Relaxed structures from a DFT study of Ag on Al's site at the 1/2⟨110⟩ edge dislocation in Al (Fm-3m)

They can include metastable forms and reference structures, such as a clean host or a free molecule. Learned potentials proposed many of the starting structures, and made any amorphous part.

The defect in the dipole's cell (AgAl743), relaxed in PBEsol with the first 502 atoms held:
744
Lattice="44.2214 0 0 0.0733 27.8419 2.4589 0 0 9.8355" pbc="T T T"
Al 5.705 1.381 0.748
Al 17.616 1.38 0.744
Al 8.663 1.494 0.717
Al 11.652 1.538 0.703
Al 14.649 1.497 0.713
Al 35.269 0.74 0.849
Al 29.39 0.795 0.841
Al 38.201 0.826 0.834
Al 26.454 0.918 0.82
Al 41.128 0.952 0.814
Al 23.516 1.069 0.798
Al 44.054 1.094 0.795
Al 2.763 1.239 0.775
Al 20.571 1.227 0.774
Al 29.549 7.71 0.784
Al 26.724 7.805 0.781
Al 23.913 7.932 0.781
Al 43.688 7.966 0.775
Al 2.254 8.104 0.787
Al 21.132 8.079 0.795
Al 18.395 8.247 0.841
Al 4.997 8.258 0.827
Al 32.329 0.727 0.852
Al 7.69 8.405 0.917
Al 15.707 8.394 0.939
Al 10.361 8.413 1.019
Al 13.035 8.398 1.031
Al 7.086 3.719 1.524
Al 16.238 3.718 1.517
Al 10.112 3.793 1.476
Al 13.195 3.79 1.47
Al 33.798 3.027 1.644
Al 27.994 3.139 1.628
Al 30.898 3.052 1.641
Al 36.697 3.073 1.636
Al 39.597 3.172 1.621
Al 25.085 3.265 1.61
Al 42.499 3.298 1.605
Al 1.188 3.435 1.587
Al 22.164 3.411 1.589
Al 4.118 3.578 1.564
Al 19.221 3.568 1.561
Al 25.406 10.202 1.598
Al 22.637 10.352 1.61
Al 3.505 10.539 1.625
Al 19.889 10.521 1.634
Al 22.864 17.443 1.628
Al 20.097 17.596 1.641
Al 6.101 17.719 1.649
Al 17.312 17.719 1.646
Al 8.904 17.8 1.65
Al 11.71 17.828 1.65
Al 14.514 17.8 1.649
Al 6.241 10.697 1.658
Al 17.155 10.689 1.668
Al 8.977 10.79 1.696
Al 11.7 10.8 1.716
Al 14.421 10.78 1.704
Al 11.655 6.036 2.095
Al 8.524 6.027 2.199
Al 14.783 6.018 2.173
Al 5.454 5.922 2.335
Al 17.883 5.912 2.322
Al 32.364 5.342 2.441
Al 29.497 5.393 2.436
Al 35.23 5.352 2.439
Al 38.097 5.42 2.431
Al 26.625 5.492 2.425
Al 40.967 5.527 2.42
Al 23.745 5.62 2.411
Al 43.842 5.652 2.407
Al 2.512 5.784 2.388
Al 20.845 5.761 2.386
Al 24.095 12.63 2.425
Al 21.346 12.799 2.448
Al 24.37 19.717 2.442
Al 1.468 26.739 2.443
Al 22.008 26.727 2.445
Al 4.394 26.88 2.424
Al 19.069 26.879 2.423
Al 7.321 27.003 2.404
Al 16.133 27.007 2.401
Al 4.802 12.976 2.467
Al 18.598 12.964 2.473
Al 7.563 13.094 2.491
Al 10.326 13.146 2.512
Al 13.083 13.143 2.515
Al 15.841 13.085 2.497
Al 21.592 19.866 2.459
Al 4.633 19.992 2.464
Al 18.784 19.995 2.46
Al 7.463 20.091 2.46
Al 10.297 20.148 2.455
Al 13.13 20.15 2.454
Al 15.961 20.096 2.456
Al 27.911 26.417 2.5
Al 24.955 26.569 2.469
Al 42.76 26.595 2.463
Al 22.045 1.147 3.245
Al 1.297 1.166 3.244
Al 4.233 1.311 3.221
Al 19.095 1.305 3.219
Al 7.181 1.444 3.191
Al 16.135 1.446 3.186
Al 10.153 1.526 3.166
Al 13.155 1.528 3.164
Al 28.135 7.753 3.241
Al 25.316 7.866 3.239
Al 0.865 8.034 3.237
Al 22.517 8.003 3.244
Al 33.799 0.723 3.311
Al 30.859 0.752 3.307
Al 36.736 0.776 3.302
Al 27.922 0.852 3.29
Al 39.665 0.886 3.283
Al 24.986 0.992 3.268
Al 42.591 1.023 3.263
Al 3.632 8.179 3.261
Al 19.757 8.16 3.271
Al 6.349 8.34 3.325
Al 17.047 8.333 3.343
Al 22.78 15.08 3.26
Al 20.027 15.244 3.281
Al 6.145 15.385 3.292
Al 17.263 15.379 3.293
Al 8.927 15.467 3.3
Al 11.709 15.494 3.305
Al 14.488 15.464 3.302
Al 26.151 21.96 3.344
Al 23.22 22.108 3.301
Al 3.112 22.243 3.283
Al 20.329 22.245 3.282
Al 5.983 22.359 3.272
Al 8.851 22.444 3.263
Al 14.583 22.448 3.261
Al 17.453 22.364 3.269
Al 11.717 22.477 3.258
Al 9.027 8.428 3.433
Al 11.697 8.394 3.499
Al 14.37 8.41 3.452
Al 11.652 3.796 3.923
Al 2.65 3.506 4.036
Al 20.697 3.488 4.035
Al 17.735 3.647 4
Al 5.596 3.651 4.005
Al 8.59 3.769 3.958
Al 14.726 3.768 3.95
Al 32.348 3.03 4.102
Al 35.247 3.042 4.1
Al 29.447 3.089 4.094
Al 38.147 3.118 4.088
Al 26.541 3.199 4.078
Al 41.047 3.233 4.072
Al 23.627 3.337 4.059
Al 43.952 3.366 4.055
Al 26.798 10.138 4.054
Al 24.019 10.274 4.062
Al 21.261 10.434 4.079
Al 2.13 10.458 4.072
Al 4.874 10.62 4.099
Al 18.521 10.609 4.109
Al 15.787 10.747 4.146
Al 7.609 10.757 4.136
Al 24.239 17.359 4.075
Al 21.483 17.522 4.095
Al 4.702 17.663 4.107
Al 18.706 17.662 4.103
Al 7.502 17.765 4.108
Al 10.307 17.821 4.109
Al 13.113 17.821 4.108
Al 15.914 17.766 4.107
Al 24.828 24.307 4.126
Al 1.567 24.467 4.101
Al 21.895 24.46 4.102
Al 4.472 24.598 4.084
Al 18.979 24.6 4.082
Al 7.372 24.71 4.068
Al 16.072 24.715 4.065
Al 10.271 24.779 4.057
Al 13.17 24.782 4.056
Al 10.341 10.801 4.169
Al 13.059 10.794 4.173
Al 10.096 6.039 4.586
Al 13.213 6.032 4.57
Al 6.968 5.985 4.738
Al 16.353 5.978 4.715
Al 19.376 5.836 4.822
Al 3.973 5.853 4.828
Al 11.724 27.094 4.846
Al 33.797 5.339 4.899
Al 28.062 5.438 4.89
Al 30.931 5.361 4.898
Al 36.663 5.38 4.894
Al 39.532 5.47 4.885
Al 25.187 5.554 4.878
Al 42.403 5.588 4.873
Al 1.063 5.718 4.858
Al 22.299 5.689 4.859
Al 25.473 12.552 4.875
Al 22.72 12.714 4.894
Al 3.424 12.899 4.914
Al 19.973 12.884 4.919
Al 6.181 13.042 4.938
Al 17.221 13.032 4.944
Al 22.986 19.793 4.912
Al 20.191 19.933 4.919
Al 6.047 20.046 4.921
Al 17.374 20.05 4.917
Al 8.88 20.126 4.916
Al 14.546 20.129 4.914
Al 11.713 20.156 4.913
Al 26.432 26.49 4.943
Al 23.481 26.648 4.915
Al 44.226 26.667 4.911
Al 2.931 26.811 4.892
Al 20.538 26.804 4.893
Al 5.857 26.946 4.872
Al 17.601 26.947 4.871
Al 8.787 27.05 4.854
Al 14.664 27.054 4.852
Al 8.945 13.128 4.961
Al 14.462 13.121 4.967
Al 11.705 13.151 4.976
Al 29.393 26.355 4.975
Al 8.663 1.494 5.635
Al 11.652 1.538 5.621
Al 14.649 1.497 5.631
Al 26.454 0.919 5.738
Al 41.128 0.952 5.732
Al 23.516 1.069 5.716
Al 44.054 1.094 5.713
Al 2.763 1.239 5.692
Al 20.571 1.227 5.692
Al 5.705 1.381 5.666
Al 17.616 1.38 5.662
Al 29.549 7.71 5.702
Al 26.724 7.805 5.698
Al 23.913 7.932 5.698
Al 43.688 7.966 5.693
Al 2.254 8.104 5.704
Al 21.132 8.079 5.712
Al 4.997 8.258 5.745
Al 24.154 14.994 5.707
Al 21.405 15.164 5.73
Al 4.758 15.325 5.746
Al 18.647 15.317 5.747
Al 21.772 22.178 5.749
Al 4.548 22.304 5.736
Al 18.89 22.308 5.734
Al 7.418 22.407 5.726
Al 16.018 22.412 5.723
Al 10.284 22.468 5.719
Al 13.15 22.47 5.718
Al 32.329 0.727 5.77
Al 35.269 0.74 5.767
Al 29.39 0.795 5.759
Al 38.201 0.826 5.752
Al 18.395 8.247 5.759
Al 7.69 8.405 5.835
Al 7.536 15.433 5.756
Al 15.876 15.428 5.757
Al 10.318 15.488 5.762
Al 13.099 15.486 5.763
Al 24.678 22.036 5.776
Al 10.361 8.413 5.937
Al 13.035 8.397 5.948
Al 15.707 8.394 5.856
Al 7.086 3.719 6.442
Al 16.238 3.718 6.435
Al 10.112 3.792 6.393
Al 13.195 3.789 6.388
Al 27.994 3.139 6.546
Al 39.597 3.172 6.539
Al 25.085 3.265 6.528
Al 42.499 3.298 6.522
Al 1.188 3.435 6.505
Al 22.164 3.411 6.507
Al 4.118 3.578 6.481
Al 19.221 3.568 6.479
Al 25.406 10.202 6.516
Al 22.637 10.352 6.528
Al 3.505 10.539 6.543
Al 22.864 17.443 6.545
Al 20.435 24.532 6.55
Al 5.922 24.658 6.534
Al 17.525 24.662 6.532
Al 8.822 24.752 6.52
Al 11.72 24.79 6.514
Al 14.621 24.756 6.518
Al 33.798 3.027 6.561
Al 30.898 3.052 6.558
Al 36.697 3.073 6.554
Al 19.889 10.521 6.552
Al 6.241 10.697 6.576
Al 17.155 10.689 6.586
Al 8.977 10.79 6.614
Al 11.7 10.8 6.634
Al 14.421 10.78 6.622
Al 20.097 17.596 6.559
Al 6.101 17.719 6.567
Al 17.312 17.719 6.564
Al 8.904 17.8 6.567
Al 11.71 17.828 6.567
Al 14.514 17.8 6.566
Al 26.307 24.227 6.601
Al 23.359 24.385 6.572
Al 3.02 24.534 6.551
Al 11.655 6.036 7.013
Al 8.525 6.027 7.116
Al 14.782 6.018 7.09
Al 17.883 5.912 7.24
Al 38.097 5.42 7.349
Al 26.625 5.492 7.343
Al 40.967 5.527 7.338
Al 23.745 5.62 7.328
Al 43.842 5.652 7.325
Al 2.512 5.784 7.306
Al 20.845 5.761 7.304
Al 5.454 5.922 7.253
Al 24.095 12.63 7.343
Al 4.394 26.88 7.342
Al 19.069 26.879 7.341
Al 7.321 27.003 7.321
Al 16.133 27.007 7.319
Al 10.255 27.081 7.307
Al 13.195 27.084 7.307
Al 32.364 5.342 7.358
Al 29.497 5.393 7.354
Al 35.23 5.352 7.356
Al 21.346 12.799 7.365
Al 4.802 12.976 7.385
Al 18.598 12.964 7.391
Al 7.563 13.094 7.408
Al 10.326 13.146 7.43
Al 13.083 13.143 7.433
Al 15.841 13.085 7.415
Al 24.37 19.717 7.36
Al 21.592 19.866 7.376
Al 4.633 19.992 7.382
Al 18.784 19.995 7.377
Al 7.463 20.091 7.377
Al 10.297 20.148 7.373
Al 13.13 20.15 7.372
Al 15.961 20.096 7.374
Al 27.911 26.417 7.418
Al 24.955 26.569 7.387
Al 42.76 26.595 7.38
Al 1.468 26.739 7.361
Al 22.008 26.727 7.363
Al 4.233 1.311 8.139
Al 19.095 1.305 8.136
Al 7.181 1.444 8.108
Al 16.135 1.446 8.104
Al 10.153 1.526 8.083
Al 13.154 1.528 8.081
Al 33.799 0.723 8.229
Al 30.859 0.752 8.224
Al 36.736 0.776 8.219
Al 27.922 0.852 8.207
Al 39.665 0.886 8.2
Al 24.986 0.992 8.185
Al 42.591 1.023 8.18
Al 22.045 1.147 8.163
Al 1.297 1.166 8.161
Al 28.135 7.753 8.158
Al 25.316 7.866 8.156
Al 0.865 8.034 8.155
Al 22.518 8.003 8.161
Al 3.632 8.179 8.178
Al 19.757 8.159 8.188
Al 6.349 8.34 8.242
Al 22.78 15.08 8.178
Al 20.027 15.244 8.198
Al 6.145 15.385 8.21
Al 17.263 15.379 8.211
Al 8.927 15.467 8.218
Al 11.709 15.494 8.223
Al 14.488 15.464 8.22
Al 23.22 22.108 8.219
Al 3.112 22.243 8.201
Al 20.329 22.245 8.2
Al 5.983 22.359 8.19
Al 8.851 22.444 8.18
Al 14.583 22.448 8.178
Al 17.453 22.364 8.187
Al 11.717 22.477 8.176
Al 17.047 8.334 8.26
Al 26.151 21.96 8.262
Al 9.026 8.428 8.35
Al 11.697 8.394 8.416
Al 14.37 8.41 8.369
Al 11.652 3.796 8.841
Al 17.735 3.647 8.917
Al 5.597 3.651 8.922
Al 8.59 3.769 8.875
Al 14.726 3.768 8.867
Al 32.348 3.03 9.02
Al 35.247 3.042 9.017
Al 29.447 3.089 9.011
Al 38.147 3.118 9.005
Al 26.541 3.199 8.996
Al 41.047 3.233 8.989
Al 23.627 3.337 8.976
Al 43.952 3.366 8.972
Al 2.649 3.506 8.953
Al 20.697 3.488 8.953
Al 26.798 10.138 8.971
Al 24.019 10.274 8.979
Al 21.261 10.434 8.996
Al 2.13 10.458 8.99
Al 4.874 10.62 9.017
Al 18.522 10.609 9.026
Al 24.239 17.359 8.993
Al 21.483 17.522 9.012
Al 4.702 17.663 9.024
Al 18.706 17.662 9.021
Al 7.502 17.765 9.025
Al 10.307 17.821 9.026
Al 13.113 17.821 9.025
Al 15.914 17.766 9.024
Al 24.828 24.307 9.044
Al 1.567 24.467 9.018
Al 21.895 24.46 9.019
Al 4.472 24.598 9.001
Al 18.979 24.6 8.999
Al 7.372 24.71 8.985
Al 16.072 24.715 8.983
Al 10.271 24.779 8.975
Al 13.17 24.782 8.974
Al 15.787 10.747 9.063
Al 7.609 10.757 9.053
Al 10.341 10.801 9.086
Al 13.059 10.794 9.09
Al 10.095 6.039 9.503
Al 13.213 6.032 9.488
Al 16.352 5.978 9.631
Al 19.376 5.836 9.739
Al 3.973 5.853 9.745
Al 6.968 5.985 9.654
Al 33.797 5.339 9.816
Al 28.062 5.438 9.807
Al 30.931 5.361 9.815
Al 36.663 5.38 9.811
Al 39.532 5.47 9.802
Al 25.187 5.554 9.795
Al 42.403 5.588 9.79
Al 1.063 5.718 9.775
Al 22.299 5.689 9.777
Al 25.473 12.552 9.792
Al 22.72 12.714 9.812
Al 3.424 12.899 9.832
Al 19.973 12.884 9.837
Al 22.986 19.793 9.829
Al 20.191 19.933 9.836
Al 6.047 20.046 9.838
Al 17.374 20.05 9.834
Al 8.88 20.126 9.833
Al 14.546 20.129 9.831
Al 11.713 20.156 9.83
Al 23.481 26.648 9.833
Al 44.226 26.667 9.828
Al 2.931 26.811 9.81
Al 20.538 26.804 9.81
Al 5.857 26.946 9.79
Al 17.601 26.948 9.788
Al 8.787 27.05 9.771
Al 11.724 27.094 9.764
Al 14.664 27.054 9.77
Al 6.181 13.042 9.855
Al 17.221 13.032 9.861
Al 8.945 13.128 9.878
Al 14.462 13.122 9.884
Al 11.705 13.151 9.893
Al 29.393 26.355 9.893
Al 26.432 26.49 9.86
Al 24.154 14.994 10.624
Al 21.405 15.164 10.648
Al 7.418 22.407 10.643
Al 16.018 22.412 10.64
Al 10.284 22.468 10.636
Al 13.15 22.47 10.635
Al 4.758 15.325 10.664
Al 18.647 15.317 10.664
Al 7.536 15.433 10.673
Al 15.876 15.428 10.674
Al 10.318 15.488 10.68
Al 13.099 15.486 10.681
Al 24.677 22.036 10.693
Al 21.772 22.178 10.667
Al 4.548 22.304 10.654
Al 18.89 22.308 10.651
Al 17.525 24.662 11.449
Al 8.822 24.751 11.437
Al 11.72 24.79 11.431
Al 14.621 24.756 11.435
Al 26.307 24.227 11.519
Al 23.359 24.385 11.489
Al 3.02 24.534 11.468
Al 20.435 24.532 11.468
Al 5.922 24.658 11.452
Al 10.255 27.081 12.225
Al 13.195 27.084 12.224
Al 32.38 7.662 0.786
Al 35.214 7.669 0.785
Al 38.047 7.732 0.78
Al 40.876 7.837 0.775
Al 31.075 17.027 1.534
Al 33.797 17.009 1.527
Al 30.991 10.007 1.591
Al 33.796 9.985 1.593
Al 36.603 10.02 1.593
Al 28.193 10.083 1.593
Al 39.406 10.106 1.593
Al 42.199 10.233 1.595
Al 0.751 10.38 1.605
Ag 36.522 16.992 1.563
Al 28.344 17.11 1.567
Al 39.258 17.136 1.59
Al 25.61 17.273 1.602
Al 42 17.298 1.62
Al 0.532 17.454 1.638
Al 3.307 17.599 1.646
Al 32.464 19.411 2.196
Al 35.135 19.413 2.215
Al 29.788 19.412 2.288
Al 37.804 19.431 2.329
Al 32.404 12.324 2.395
Al 35.186 12.328 2.398
Al 29.626 12.377 2.4
Al 37.97 12.389 2.406
Al 26.855 12.482 2.41
Al 40.747 12.506 2.415
Al 43.512 12.657 2.427
Al 2.047 12.819 2.445
Al 27.102 19.546 2.39
Al 40.499 19.575 2.416
Al 43.251 19.73 2.457
Al 1.818 19.867 2.465
Al 30.878 26.31 2.529
Al 33.877 26.279 2.534
Al 36.864 26.335 2.518
Al 39.82 26.45 2.488
Al 30.963 7.679 3.245
Al 33.795 7.658 3.246
Al 36.631 7.694 3.242
Al 39.465 7.78 3.237
Al 42.286 7.9 3.233
Al 31.038 14.685 3.191
Al 33.791 14.655 3.189
Al 36.558 14.673 3.217
Al 28.28 14.769 3.21
Al 39.328 14.781 3.231
Al 25.527 14.91 3.235
Al 42.08 14.935 3.249
Al 0.612 15.099 3.267
Al 3.373 15.254 3.282
Al 41.552 21.978 3.325
Al 0.236 22.115 3.297
Al 38.575 21.851 3.4
Al 29.189 21.824 3.46
Al 32.331 21.777 3.586
Al 35.446 21.789 3.552
Al 32.444 17.012 3.981
Al 35.158 17.009 4.001
Al 29.713 17.058 4.009
Al 37.895 17.068 4.038
Al 26.978 17.186 4.044
Al 29.592 10.04 4.051
Al 32.393 9.991 4.051
Al 35.199 9.995 4.051
Al 38.005 10.057 4.053
Al 40.805 10.168 4.053
Al 43.588 10.305 4.058
Al 40.624 17.213 4.061
Al 43.373 17.378 4.091
Al 1.916 17.529 4.101
Al 39.932 24.182 4.147
Al 42.873 24.326 4.119
Al 30.808 24.038 4.211
Al 33.883 24.021 4.231
Al 27.793 24.15 4.163
Al 36.943 24.061 4.192
Al 33.801 19.411 4.65
Al 31.127 19.4 4.69
Al 36.468 19.397 4.734
Al 28.448 19.463 4.803
Al 39.147 19.494 4.834
Al 31.014 12.344 4.855
Al 33.796 12.321 4.857
Al 36.577 12.347 4.867
Al 28.239 12.423 4.862
Al 39.359 12.444 4.871
Al 42.131 12.579 4.88
Al 0.67 12.737 4.894
Al 25.743 19.634 4.881
Al 41.869 19.654 4.9
Al 0.421 19.8 4.923
Al 3.224 19.932 4.924
Al 41.293 26.522 4.934
Al 32.374 26.284 4.994
Al 35.375 26.296 4.988
Al 38.345 26.386 4.962
Al 32.417 14.668 5.644
Al 32.379 7.662 5.704
Al 35.214 7.67 5.703
Al 38.048 7.732 5.698
Al 40.876 7.838 5.693
Al 29.659 14.719 5.659
Al 35.175 14.672 5.653
Al 37.942 14.734 5.676
Al 26.902 14.833 5.681
Al 40.703 14.858 5.697
Al 43.456 15.016 5.718
Al 1.992 15.178 5.733
Al 1.675 22.18 5.749
Al 27.649 21.885 5.848
Al 40.078 21.909 5.811
Al 43.011 22.047 5.767
Al 37.024 21.8 5.93
Al 30.765 21.788 5.996
Al 33.877 21.777 6.048
Al 33.793 17.012 6.445
Al 30.992 10.009 6.51
Al 33.796 9.986 6.511
Al 36.602 10.02 6.512
Al 28.194 10.084 6.511
Al 39.406 10.107 6.511
Al 42.198 10.235 6.513
Al 0.751 10.381 6.523
Al 31.076 17.03 6.452
Al 36.523 17.033 6.468
Al 28.343 17.11 6.485
Al 39.264 17.136 6.509
Al 25.61 17.272 6.52
Al 41.999 17.297 6.538
Al 0.533 17.454 6.556
Al 3.307 17.599 6.564
Al 29.293 24.081 6.644
Al 38.443 24.113 6.627
Al 41.407 24.254 6.589
Al 0.112 24.398 6.567
Al 32.339 24.025 6.688
Al 35.422 24.025 6.673
Al 32.458 19.42 7.119
Al 35.13 19.4 7.139
Al 29.786 19.413 7.205
Al 37.807 19.421 7.244
Al 32.404 12.327 7.313
Al 35.185 12.329 7.321
Al 29.625 12.378 7.317
Al 37.969 12.391 7.328
Al 26.855 12.482 7.327
Al 40.747 12.51 7.332
Al 43.512 12.659 7.345
Al 27.101 19.546 7.308
Al 40.503 19.579 7.337
Al 2.047 12.819 7.362
Al 43.251 19.73 7.374
Al 1.819 19.867 7.384
Al 30.877 26.31 7.446
Al 36.863 26.331 7.435
Al 39.821 26.451 7.406
Al 33.878 26.278 7.451
Al 31.042 14.688 8.11
Al 33.799 14.665 8.108
Al 36.557 14.69 8.118
Al 28.279 14.768 8.127
Al 30.963 7.68 8.162
Al 33.796 7.659 8.163
Al 36.631 7.695 8.16
Al 39.464 7.781 8.154
Al 42.285 7.9 8.151
Al 39.318 14.791 8.15
Al 25.527 14.91 8.153
Al 42.075 14.939 8.168
Al 0.612 15.098 8.184
Al 3.373 15.254 8.2
Al 41.553 21.981 8.241
Al 0.235 22.114 8.216
Al 38.567 21.844 8.319
Al 29.188 21.825 8.375
Al 32.326 21.783 8.508
Al 35.442 21.786 8.465
Al 32.444 17.021 8.907
Al 35.156 17.022 8.907
Al 29.712 17.056 8.924
Al 37.888 17.077 8.945
Al 29.591 10.04 8.969
Al 32.392 9.99 8.968
Al 35.199 9.995 8.97
Al 38.005 10.056 8.97
Al 40.805 10.166 8.97
Al 43.588 10.306 8.976
Al 26.978 17.185 8.962
Al 40.619 17.218 8.987
Al 43.371 17.376 9.006
Al 1.916 17.529 9.02
Al 42.874 24.327 9.036
Al 30.806 24.041 9.128
Al 33.882 24.023 9.149
Al 36.942 24.058 9.11
Al 27.793 24.15 9.08
Al 39.931 24.181 9.065
Al 31.124 19.406 9.61
Al 33.796 19.428 9.57
Al 36.467 19.406 9.64
Al 28.448 19.462 9.72
Al 31.013 12.344 9.773
Al 33.791 12.313 9.772
Al 36.578 12.35 9.781
Al 28.238 12.422 9.78
Al 39.362 12.436 9.786
Al 42.131 12.581 9.797
Al 0.67 12.738 9.812
Al 39.15 19.502 9.758
Al 25.743 19.634 9.799
Al 41.869 19.657 9.818
Al 0.42 19.798 9.84
Al 3.224 19.932 9.842
Al 32.372 26.284 9.911
Al 35.375 26.298 9.906
Al 38.346 26.387 9.879
Al 41.293 26.522 9.851
Al 29.659 14.718 10.575
Al 32.421 14.669 10.564
Al 35.17 14.654 10.567
Al 37.944 14.715 10.592
Al 26.903 14.833 10.599
Al 40.696 14.86 10.617
Al 43.455 15.016 10.633
Al 1.991 15.177 10.652
Al 40.077 21.912 10.73
Al 43.009 22.048 10.684
Al 1.675 22.18 10.666
Al 27.65 21.885 10.765
Al 30.759 21.792 10.915
Al 37.015 21.798 10.857
Al 33.88 21.787 10.972
Al 38.442 24.114 11.544
Al 41.407 24.255 11.508
Al 0.112 24.398 11.486
Al 32.339 24.024 11.606
Al 35.424 24.03 11.593
Al 29.293 24.082 11.563
